Relaxed structures: TaWSe3Te

In TaWSe3Te, a fraction x of the Te atoms was replaced by S. Every composition used one cell of 12 atoms with 2 of these sites, and the atoms and the lattice relaxed.

TaWSe3Te (Pm), relaxed in r2SCAN+D3(BJ) (our DFT code):
{"group": "Pm", "cell": {"a": 5.96, "b": 3.439, "c": 6.882, "beta": 106.59}, "sites": [["Se", "1a", 0.5805, 0, 0.7647], ["Se", "1b", 0.0771, 0.5, 0.7453], ["Se", "1b", 0.2456, 0.5, 0.2563], ["Ta", "1a", 0.0093, 0, 0.0004], ["Te", "1a", 0.7485, 0, 0.2782], ["W", "1b", 0.4788, 0.5, 0.0012]]}

TaWSe3Te (Pm), relaxed in rVV10 (our DFT code):
{"group": "Pm", "cell": {"a": 6.05, "b": 3.493, "c": 6.939, "beta": 106.6}, "sites": [["Se", "1a", 0.5802, 0, 0.7617], ["Se", "1b", 0.0765, 0.5, 0.7426], ["Se", "1b", 0.246, 0.5, 0.2592], ["Ta", "1a", 0.0091, 0, 0.0006], ["Te", "1a", 0.749, 0, 0.2809], ["W", "1b", 0.479, 0.5, 0.0011]]}

TaWSe3Te (Pm), relaxed in BEEF-vdW (VASP):
{"group": "Pm", "cell": {"a": 6.013, "b": 3.471, "c": 7.22, "beta": 105.89}, "sites": [["Se", "1a", 0.5833, 0, 0.7733], ["Se", "1b", 0.0808, 0.5, 0.755], ["Se", "1b", 0.2419, 0.5, 0.2462], ["Ta", "1a", 0.0084, 0, 0.0004], ["Te", "1a", 0.7454, 0, 0.2691], ["W", "1b", 0.4801, 0.5, 0.0019]]}

TaWSe3Te (Pm), relaxed in HSE06+D3(BJ) (our DFT code):
{"group": "Pm", "cell": {"a": 5.85, "b": 3.375, "c": 6.575, "beta": 107.12}, "sites": [["Se", "1a", 0.5761, 0, 0.7518], ["Se", "1b", 0.0718, 0.5, 0.732], ["Se", "1b", 0.2516, 0.5, 0.2712], ["Ta", "1a", 0.0101, 0, 0.0012], ["Te", "1a", 0.7524, 0, 0.2895], ["W", "1b", 0.4778, 0.5, 0.0003]]}

Ta2W2Se6TeS (Cm), relaxed in rVV10 (our DFT code):
{"group": "Cm", "cell": {"a": 11.949, "b": 6.878, "c": 7.64, "beta": 120.74}, "sites": [["S", "2a", 0.2496, 0, 0.7593], ["Se", "2a", 0.4043, 0.5, 0.2355], ["Se", "2a", 0.4136, 0, 0.2584], ["Se", "4b", 0.1638, 0.2517, 0.2519], ["Se", "4b", 0.4942, 0.2493, 0.7341], ["Ta", "2a", 0.0003, 0, 0.9939], ["Ta", "2a", 0.4911, 0, 0.9928], ["Te", "2a", 0.2329, 0.5, 0.7104], ["W", "4b", 0.243, 0.2341, 0.9928]]}

Ta2W2Se6TeS (Cm), relaxed in BEEF-vdW (VASP):
{"group": "Cm", "cell": {"a": 11.876, "b": 6.836, "c": 7.917, "beta": 119.2}, "sites": [["S", "2a", 0.2547, 0, 0.7737], ["Se", "2a", 0.3993, 0.5, 0.222], ["Se", "2a", 0.4084, 0, 0.2443], ["Se", "4b", 0.1588, 0.2514, 0.2374], ["Se", "4b", 0.4995, 0.2489, 0.749], ["Ta", "2a", 0.4917, 0, 0.994], ["Ta", "2a", 0.4993, 0.5, 0.9932], ["Te", "2a", 0.2371, 0.5, 0.7228], ["W", "4b", 0.2433, 0.2351, 0.9926]]}

Ta2W2Se6TeS (Cm), relaxed in HSE06+D3(BJ) (our DFT code):
{"group": "Cm", "cell": {"a": 11.542, "b": 6.659, "c": 7.266, "beta": 121.24}, "sites": [["S", "2a", 0.243, 0, 0.7394], ["Se", "2a", 0.4067, 0.5, 0.2483], ["Se", "2a", 0.4188, 0, 0.2737], ["Se", "4b", 0.1672, 0.2517, 0.2589], ["Se", "4b", 0.4929, 0.2497, 0.7277], ["Ta", "2a", 0.4852, 0, 0.992], ["Ta", "2a", 0.4975, 0.5, 0.9954], ["Te", "2a", 0.2289, 0.5, 0.7005], ["W", "4b", 0.2468, 0.231, 0.9928]]}

TaWSe3S (Pm), relaxed in r2SCAN+D3(BJ) (our DFT code):
{"group": "Pm", "cell": {"a": 5.802, "b": 3.347, "c": 6.607, "beta": 106.74}, "sites": [["S", "1a", 0.7362, 0, 0.2499], ["Se", "1a", 0.572, 0, 0.7446], ["Se", "1b", 0.0819, 0.5, 0.7515], ["Se", "1b", 0.2553, 0.5, 0.2741], ["Ta", "1a", 0.9907, 0, 0.0142], ["W", "1b", 0.5037, 0.5, 0.0117]]}

TaWSe3S (Pm), relaxed in rVV10 (our DFT code):
{"group": "Pm", "cell": {"a": 5.89, "b": 3.398, "c": 6.659, "beta": 106.73}, "sites": [["S", "1a", 0.7364, 0, 0.2515], ["Se", "1a", 0.5719, 0, 0.7416], ["Se", "1b", 0.0813, 0.5, 0.7487], ["Se", "1b", 0.2555, 0.5, 0.2774], ["Ta", "1a", 0.991, 0, 0.0147], ["W", "1b", 0.5037, 0.5, 0.0121]]}

TaWSe3S (Pm), relaxed in BEEF-vdW (VASP):
{"group": "Pm", "cell": {"a": 5.855, "b": 3.377, "c": 6.986, "beta": 105.86}, "sites": [["S", "1a", 0.7314, 0, 0.2364], ["Se", "1a", 0.5765, 0, 0.7568], ["Se", "1b", 0.0859, 0.5, 0.7631], ["Se", "1b", 0.2514, 0.5, 0.2639], ["Ta", "1a", 0.9925, 0, 0.0143], ["W", "1b", 0.5021, 0.5, 0.0114]]}

TaWSe3S (Pm), relaxed in HSE06+D3(BJ) (our DFT code):
{"group": "Pm", "cell": {"a": 5.703, "b": 3.292, "c": 6.335, "beta": 107.23}, "sites": [["S", "1a", 0.7408, 0, 0.2632], ["Se", "1a", 0.5675, 0, 0.7322], ["Se", "1b", 0.0781, 0.5, 0.7395], ["Se", "1b", 0.2594, 0.5, 0.2848], ["Ta", "1a", 0.9888, 0, 0.0141], ["W", "1b", 0.5052, 0.5, 0.0122]]}
